Relaxed structures: amorphous Si50Y30Al20 oxynitride with 50% N

A learned potential made each cell by melting and quenching, and DFT then relaxed it at 0 K.

A cell of the glass, with its volume free (Al8N28O28Si20Y12), relaxed in r2SCAN+rVV10:
96
Lattice="10.6133 0 0 0 10.6133 0 0 0 10.6133" pbc="T T T"
Al 1.582 9.141 0.176
N 10.378 9.407 0.244
Y 6.111 0.412 0.398
N 9.721 2.045 0.377
Si 0.643 2.729 0.411
O 4.459 9.531 0.765
N 1.915 1.771 0.899
Si 2.759 6.54 0.993
N 5.777 4.142 1.134
O 0.684 4.005 1.446
Si 0.113 5.515 1.377
Y 9.032 7.966 1.44
Y 3.8 2.8 1.62
N 9.098 5.587 1.794
O 7.106 9.064 1.787
N 1.232 6.655 1.866
N 1.984 9.603 1.931
Y 0.219 0.375 1.956
Y 8.36 2.985 1.957
N 7.311 1.126 2.071
N 4.076 6.544 2.073
Si 5.191 5.277 2.284
Si 3.569 9.995 2.264
O 4.321 0.88 2.39
Si 7.621 10.308 2.803
O 6.541 6.029 2.942
O 10.056 2.039 3.035
O 9.181 9.704 3.118
Si 8.177 5.652 3.235
O 4.456 4.283 3.44
Y 5.74 8.105 3.448
O 8.594 7.162 3.763
Y 2.107 7.822 3.831
N 3.961 9.29 3.753
N 8.094 4.117 3.932
O 6.752 10.078 4.131
Al 9.352 8.552 4.559
Y 4.991 0.71 4.717
Y 10.178 2.597 4.969
O 2.837 1.424 5.113
O 2.542 6.072 5.139
N 0.413 8.476 5.199
Al 4.407 4.397 5.288
Si 7.252 3.685 5.386
N 5.673 3.038 5.611
O 5.863 7.813 5.614
N 0.098 4.844 5.692
O 10.297 0.394 5.763
O 8.31 8.863 5.902
O 8.241 2.485 5.951
O 2.819 3.782 6.108
Si 1.706 5.18 6.158
N 7.692 5.231 6.263
Si 0.35 9.636 6.445
Si 2.474 2.142 6.477
Si 6.365 6.434 6.486
N 4.931 5.603 6.574
Si 9.401 5.219 6.675
N 5.967 0.191 6.818
Y 8.286 0.385 6.804
O 0.898 2.464 6.862
O 1.903 9.787 6.98
Al 5.703 9.006 7.118
Al 8.658 8.064 7.41
O 9.554 6.572 7.607
O 1.936 5.512 7.81
N 6.851 7.532 7.79
N 3.203 1.405 7.851
Y 5.432 2.148 7.858
N 9.885 9.369 7.903
O 9.767 4.307 8.093
Si 2.968 10.251 8.087
Si 10.58 2.823 8.186
N 9.398 1.716 8.29
N 4.266 9.164 8.427
Y 4.144 5.934 8.571
O 5.243 4.084 9.035
Al 9.196 5.909 9.299
N 1.17 3.109 9.387
Al 1.462 4.934 9.413
Si 6.953 7.052 9.483
Si 9.3 9.425 9.538
O 2.196 10.416 9.559
N 7.489 5.404 9.696
N 7.999 10.591 9.71
Al 2.668 1.57 9.793
Si 8.661 1.565 9.759
N 8.526 7.781 9.787
O 7.211 2.58 9.967
N 5.424 7.265 10.079
Si 4.261 8.466 10.068
O 4.408 1.742 10.25
Si 6.422 4.148 10.169
O 0.061 5.684 10.234
N 2.728 7.745 10.337
O 2.802 5.167 10.555

A cell of the glass, with its volume free (Al8N28O28Si20Y12), relaxed in r2SCAN+rVV10:
96
Lattice="10.5821 0 0 0 10.5821 0 0 0 10.5821" pbc="T T T"
N 1.859 5.818 0.029
N 4.987 1.933 0.145
N 1.724 0.776 0.464
Si 3.462 5.707 0.451
Si 5.8 0.489 0.58
Y 9.188 3 0.727
O 6.816 3.911 0.668
O 9.852 5.251 0.729
Y 2.133 8.667 1.019
O 8.479 9.003 1.02
Si 5.383 3.202 1.138
O 4.104 4.319 1.121
N 4.593 9.956 1.209
Si 0.778 5.711 1.298
Y 8.441 6.909 1.424
N 3.861 7.016 1.452
O 7.074 0.943 1.586
O 0.414 7.235 1.897
Si 1.613 1.012 2.155
O 6.337 7.781 2.275
O 10.44 1.219 2.419
O 1.297 5.009 2.669
O 5.482 2.871 2.773
Si 4.958 7.036 2.772
O 8.831 3.269 2.861
Y 7.687 9.717 2.872
N 2.219 10.117 2.936
Al 4.203 9.955 3.026
N 2.308 2.22 3.09
O 7.876 5.745 3.276
Y 3.427 4.22 3.447
Al 6.423 1.554 3.524
Si 9.561 1.959 3.625
O 5.06 5.674 3.57
O 9.017 8.147 3.642
O 5.772 10.488 3.601
O 4.102 8.135 3.764
Y 0.621 6.752 4.015
N 8.237 1.083 4.236
Al 8.846 4.496 4.159
Si 8.161 6.98 4.389
Si 1.647 2.248 4.644
N 0.036 2.934 4.607
Si 2.105 10.071 4.683
N 2.569 5.933 5.018
O 3.774 10.466 5.046
Si 3.143 7.526 5.106
N 1.736 8.48 5.127
N 9.39 6.084 5.195
N 1.295 0.741 5.43
O 5.959 1.667 5.397
N 6.956 7.446 5.431
N 2.698 3.224 5.582
N 8.364 3.576 5.751
Al 7.771 1.758 5.966
Si 4.96 0.493 6.072
Si 10.104 3.389 6.2
Si 2.257 4.799 6.264
O 4.189 7.766 6.281
Si 5.783 8.075 6.484
Y 7.373 5.354 6.598
N 0.657 4.487 6.844
N 5.858 9.783 6.8
Y 9.841 7.85 6.867
N 9.925 1.995 7.138
Al 0.773 0.809 7.202
O 4.252 1.311 7.314
Al 3.158 2.724 7.347
N 3.493 4.698 7.523
N 7.595 1.119 7.76
O 1.019 7.087 7.847
O 0.487 9.737 7.807
N 5.922 6.998 7.857
N 8.78 6.227 8.047
Si 4.792 5.562 8.222
Si 6.881 10.2 8.179
O 6.052 4.485 8.35
N 8.029 8.84 8.293
N 1.911 1.724 8.439
Si 8.881 1.989 8.482
Si 7.561 7.22 8.705
Al 1.529 8.518 8.686
Y 0.285 5.267 8.928
O 8.473 3.515 9.154
O 3.09 8.896 9.429
Y 3.635 0.519 9.549
Al 7.165 4.707 9.715
O 4.382 6.048 9.717
N 6.077 10.202 9.679
N 9.803 1.321 9.77
Si 0.945 1.812 9.894
Y 9.456 9.725 9.915
O 0.542 8.479 10.147
N 7.185 6.545 10.214
O 0.647 3.336 10.372
Y 5.317 8.13 10.497

A cell of the glass, with its volume free (Al8N28O28Si20Y12), relaxed in r2SCAN+rVV10:
96
Lattice="10.5146 0 0 0 10.5146 0 0 0 10.5146" pbc="T T T"
N 6.748 8.628 0.028
Si 5.838 10.176 0.169
N 4.252 6.635 0.273
N 4.369 9.356 0.369
O 10.139 4.889 0.54
Si 1.332 4.855 0.639
O 4.468 3.396 0.699
Si 8.544 5.516 0.842
O 1.996 8.157 0.929
Si 3.116 2.503 0.977
N 1.649 3.281 1.094
O 9.765 9.977 1.074
Y 2.568 10.239 1.33
O 6.013 0.678 1.504
Si 3.13 7.007 1.525
O 8.062 4.129 1.578
Y 9.903 2.862 1.707
N 1.741 5.947 1.846
O 8.513 6.706 1.976
Y 6.193 3.315 2.099
Y 10.432 7.768 2.146
O 0.711 1.033 2.419
N 3.541 1.586 2.424
Y 6.294 7.7 2.357
Si 9.839 0.158 2.583
O 5.624 5.285 2.757
Si 4.998 0.76 2.87
O 8.683 1.277 2.86
N 3.957 7.264 3.012
O 4.639 9.682 3.247
O 0.386 3.998 3.385
Si 1.218 5.414 3.463
Si 4.348 5.762 3.678
N 9.805 9.445 3.679
Y 1.863 2.369 3.913
O 2.089 9.327 3.908
N 5.936 1.64 3.968
N 2.792 4.923 4.024
O 7.253 8.689 3.957
N 0.384 6.683 4.173
Si 3.577 9.362 4.577
Y 7.702 0.138 4.654
Al 0.613 9.64 4.908
O 3.799 0.287 5.253
O 0.879 0.861 5.277
N 4.891 5.264 5.265
Y 8.77 7.16 5.321
Al 4.8 1.709 5.42
Si 3.444 4.469 5.528
N 7.868 4.907 5.528
N 3.379 2.811 5.636
O 6.507 7.097 5.896
O 3.514 8.329 5.937
Si 6.381 5.471 6.1
N 10.424 3.204 6.306
Y 1.253 6.823 6.39
N 0.033 8.753 6.43
Si 9.132 4.332 6.529
Si 0.103 1.563 6.555
N 9.128 0.611 6.751
O 9.996 5.746 6.847
O 6.085 9.833 6.765
O 2.552 4.871 6.879
O 5.581 1.717 7
Al 2.741 2.944 7.327
Al 6.446 8.18 7.255
Si 9.337 9.48 7.401
O 6.004 5.193 7.696
N 8.211 8.196 7.67
Si 3.524 8.588 7.657
Si 5.235 0.306 7.771
N 1.434 1.742 7.885
N 8.547 3.767 8.05
N 3.575 10.293 7.982
N 2.287 7.649 8.317
N 4.975 7.857 8.354
O 3.925 3.382 8.513
Y 7.918 1.683 8.617
Y 0.126 3.582 8.829
Y 3.8 5.647 8.774
Si 2.354 0.64 8.927
Al 7.208 4.653 8.907
O 9.19 9.983 9.051
N 5.898 0.695 9.316
O 1.737 5.13 9.616
Al 8.353 7.788 9.564
Al 4.923 2.457 9.652
Al 1.229 8.222 9.703
O 6.532 3.24 9.756
N 1.238 10.133 9.772
N 7.783 6.017 9.969
Si 10.172 0.226 10.134
N 9.731 1.851 10.102
Si 5.054 7.996 10.108
N 3.224 1.41 10.189
O 10.109 7.699 10.159

A cell of the glass, with its volume free (Al8N28O28Si20Y12), relaxed in r2SCAN+rVV10:
96
Lattice="10.5552 0 0 0 10.5552 0 0 0 10.5552" pbc="T T T"
O 1.82 8.383 0.014
Y 3.164 10.332 0.028
N 7.439 5.193 0.05
O 6.395 2.706 0.182
Y 9.754 5.183 0.273
O 4.45 8.253 0.432
O 9.499 8.699 0.423
O 0.732 0.344 0.576
Si 6.469 1.133 0.643
O 3.142 2.077 0.642
N 6.979 8.422 0.592
N 8.081 0.509 0.731
Al 9.777 1.326 0.711
Al 5.867 4.713 0.813
Y 2.837 6.678 0.932
Al 0.546 9.166 0.903
Si 8.173 9.395 1.308
Si 5.649 7.943 1.562
O 0.627 6.165 1.75
N 5.227 6.31 1.836
Al 4.293 2.586 1.861
N 5.645 1.273 2.202
O 10.184 2.008 2.294
N 3.241 10.257 2.265
N 5.507 3.911 2.456
N 0.701 9.105 2.709
O 9.575 4.488 2.762
N 5.587 8.918 2.925
Si 4.857 10.427 2.903
N 8.52 9.404 2.985
Y 1.622 1.306 3.132
O 2.814 7.563 3.11
O 3.185 2.802 3.218
Si 0.069 5.742 3.225
Si 2.314 9.138 3.239
Si 5.457 5.456 3.283
Al 6.356 2.583 3.45
Si 9.549 2.983 3.453
Si 9.905 8.728 3.704
O 8.055 2.472 3.786
N 9.552 6.961 3.846
O 6.996 5.63 3.874
N 1.32 5.128 4.201
N 5.069 0.383 4.55
Al 2.627 6.425 4.461
Al 3.82 3.683 4.647
N 4.278 5.546 4.579
Y 6.959 9.439 4.643
N 0.075 2.739 4.73
Si 8.166 6.386 4.724
N 2.295 10.082 4.654
O 5.487 3.076 4.942
N 10.218 9.343 5.288
Si 3.799 10.213 5.35
Si 1.03 3.987 5.525
O 7.28 7.486 5.574
O 1.835 7.348 5.723
Y 9.627 0.957 5.855
N 2.542 3.135 5.865
O 8.734 5.366 5.857
N 7.534 0.42 6.197
N 4.312 8.763 6.203
Si 0.707 8.436 6.276
Y 5.685 1.647 6.493
Y 5.354 6.767 6.548
N 3.566 0.608 6.903
N 0.594 4.844 6.969
Si 9.727 5.785 7.115
Si 2.682 2.099 7.198
N 10.29 7.442 7.316
O 9.332 2.591 7.451
O 1.782 9.061 7.506
Si 3.396 9.472 7.462
O 3.784 5.694 7.81
Si 7.763 0.307 7.887
N 6.202 4.635 8.101
Y 1.764 6.478 8.055
N 1.383 1.794 8.21
O 3.787 3.029 8.241
N 9.444 0.213 8.333
O 6.78 1.51 8.402
Si 10.264 1.771 8.537
O 7.068 9.516 8.484
Si 4.591 4.487 8.594
N 8.82 5.749 8.594
O 6.344 7.218 8.718
O 4.11 9.186 8.843
Y 8.859 8.337 8.879
Si 7.136 5.815 9.047
Y 7.834 3.228 9.063
Al 5.785 8.936 9.696
Y 1.943 3.239 9.874
N 10.05 2.729 10.048
O 1.473 5.385 9.963
O 4.351 4.684 10.232
O 5.445 0.115 10.411

A cell of the glass, with its volume free (Al8N28O28Si20Y12), relaxed in r2SCAN+rVV10:
96
Lattice="10.573 0 0 0 10.573 0 0 0 10.573" pbc="T T T"
O 3.5 2.366 0.188
Si 8.086 6.479 0.216
Si 10.105 1.021 0.285
O 8.83 2.108 0.254
Si 5.22 9.911 0.396
O 6.157 2.055 0.541
Al 6.093 4.129 0.608
O 9.323 5.464 0.588
Al 8.323 8.945 0.885
O 6.852 10.154 0.875
N 4.532 4.972 1.242
N 0.778 3.987 1.254
Y 1.146 8.036 1.332
Y 2.276 1.53 1.715
N 7.645 7.273 1.68
N 4.202 10.37 1.674
O 0.008 1.206 1.824
Y 5.445 7.008 1.899
O 7.069 3.854 2.081
O 9.749 9.028 2.076
Y 9.134 3.133 2.234
O 3.328 7.849 2.343
Si 0.931 4.942 2.69
O 1.823 9.888 2.701
Si 4.071 4.454 2.779
Si 3.407 9.452 2.832
N 0.624 6.591 2.949
Y 6.149 2.056 3.098
N 4.035 2.759 3.123
N 2.438 4.609 3.397
N 8.414 1.413 3.488
Y 9.024 7.502 3.496
Y 10.491 0.163 3.666
O 10.454 4.145 3.793
O 4.793 5.607 3.791
O 1.608 1.867 3.861
Si 2.702 3.028 4.224
Y 2.723 6.725 4.255
O 6.196 7.812 4.304
O 6.278 10.557 4.336
N 3.916 9.371 4.458
Si 7.875 0.404 4.725
O 8.721 5.684 4.849
N 8.757 9.533 4.781
O 6.394 3.448 5.019
Si 5.568 9.175 4.962
Si 10.101 4.888 5.244
Y 6.54 5.623 5.389
O 10.201 7.81 5.7
N 3.03 3.363 5.796
N 0.976 5.6 5.907
N 2.37 7.981 6.116
N 7.787 1.104 6.246
Si 3.356 9.385 6.161
O 9.762 3.77 6.341
Si 8.943 8.731 6.275
Al 6.672 2.555 6.493
Si 0.928 7.223 6.466
O 7.737 7.722 6.724
N 5.167 9.274 6.69
N 2.745 0.172 6.94
Al 3.272 1.951 6.936
Al 2.063 4.382 6.965
O 5.114 1.784 7.07
O 5.824 5.769 7.56
N 9.484 9.691 7.553
Si 8.629 0.61 7.661
Al 5.635 0.238 7.813
N 7.533 3.73 7.757
Si 9.213 3.474 7.866
N 9.759 1.849 8.064
O 2.636 5.65 8.13
O 0.541 7.359 8.084
N 2.154 2.906 8.185
Y 6.39 7.749 8.472
Si 6.388 4.627 8.635
N 7.246 0.454 8.681
Si 0.662 2.424 8.826
Si 1.937 6.915 8.963
N 10.387 4.028 9.077
O 3.007 8.098 9.096
Al 9.884 8.729 9.064
Y 2.393 10.208 9.081
N 5.215 3.594 9.355
N 4.727 0.329 9.554
N 8.468 7.844 9.829
Si 4.89 2.026 10.015
O 0.73 9.049 10.029
N 0.977 1.289 10.06
Y 3.078 4.393 10.051
N 6.862 5.508 10.063
Al 7.538 0.922 10.405
N 1.373 6.168 10.375
Si 0.162 4.933 10.516
O 9.139 10.329 10.474
O 5.338 8.337 10.554

A cell of the glass, with its volume free (Al8N28O28Si20Y12), relaxed in r2SCAN+rVV10:
96
Lattice="10.7136 0 0 0 10.7136 0 0 0 10.7136" pbc="T T T"
N 5.773 8.889 0.078
Si 0.785 2.339 0.164
O 7.622 6.653 0.224
O 10.092 1.517 0.331
Al 4.203 7.815 0.284
O 10.561 7.897 0.357
O 3.887 0.074 0.738
N 1.798 5.77 0.687
O 1.344 10.305 1.027
N 4.034 3.094 1.393
Y 9.969 9.987 1.407
N 1.271 2.935 1.687
Al 2.655 4.369 1.727
N 6.228 1.019 1.759
O 6.479 4.314 1.88
N 4.273 7.445 2.069
Al 5.667 2.756 2.232
Y 5.691 9.388 2.274
Y 2.656 0.969 2.681
O 8.977 0.982 2.673
Y 0.401 6.35 2.682
Si 7.392 1.023 2.966
Y 5.743 5.947 3.225
N 9.787 8.408 3.155
Si 1.05 3.43 3.417
N 1.73 7.943 3.421
O 0.728 10.522 3.41
N 2.086 4.796 3.452
Si 3.39 7.832 3.476
N 7.013 7.69 3.701
O 7.194 10.278 3.651
O 6.831 2.361 3.776
O 4.029 9.372 3.837
Si 0.509 8.978 3.933
N 10.216 3.555 4.056
Si 8.68 7.482 4.087
O 4.177 1.079 4.238
O 1.647 2.144 4.222
Y 10.18 1.315 4.508
N 9.535 6.105 4.463
O 4.06 6.871 4.621
O 5.352 4.409 4.777
Al 6.953 9.121 4.933
Si 9.56 4.584 5.232
Si 4.227 10.474 5.164
Al 6.63 3.292 5.292
Y 3.313 5.021 5.484
O 8.429 8.385 5.632
N 0.257 9.184 5.61
O 8.111 4.075 5.751
N 5.765 10.114 5.889
N 8.389 0.783 6.02
N 2.98 10.114 6.249
O 1.727 6.568 6.336
Si 6.776 0.627 6.615
Si 9.741 8.636 6.614
Si 1.33 10.158 6.602
N 0.466 0.931 6.707
N 6.083 2.168 6.689
N 10.572 4.513 6.869
O 3.571 3.173 6.971
Si 9.553 0.73 7.277
Si 0.525 6.064 7.263
O 9.948 7.161 7.31
O 4.011 6.09 7.509
Y 3.01 8.105 7.551
Si 4.978 2.805 7.74
N 9.333 9.755 7.829
Y 1.709 2.416 7.863
O 1.273 9.265 7.969
O 6.812 10.692 8.208
Al 9.756 3.734 8.433
N 9.365 1.904 8.494
O 5.586 4.197 8.495
Si 8.003 9.727 8.843
Si 4.403 5.333 8.865
N 1.003 6.266 8.939
O 7.506 8.127 8.89
O 4.648 1.91 9.11
O 8.718 4.851 9.263
N 3.149 4.294 9.488
Y 9.366 6.884 9.55
N 0.548 3.595 9.674
Si 1.605 4.949 9.892
N 5.158 6.441 9.945
N 2.079 1.399 10.025
Si 8.79 1.419 10.031
Si 6.501 7.545 10.148
N 2.793 8.67 10.103
N 8.329 10.48 10.316
Y 5.932 0.507 10.365
O 7.494 2.35 10.351
Al 3.561 2.63 10.38
Y 6.932 4.485 10.482
Al 1.431 7.441 10.463
Si 2.51 10.369 10.643
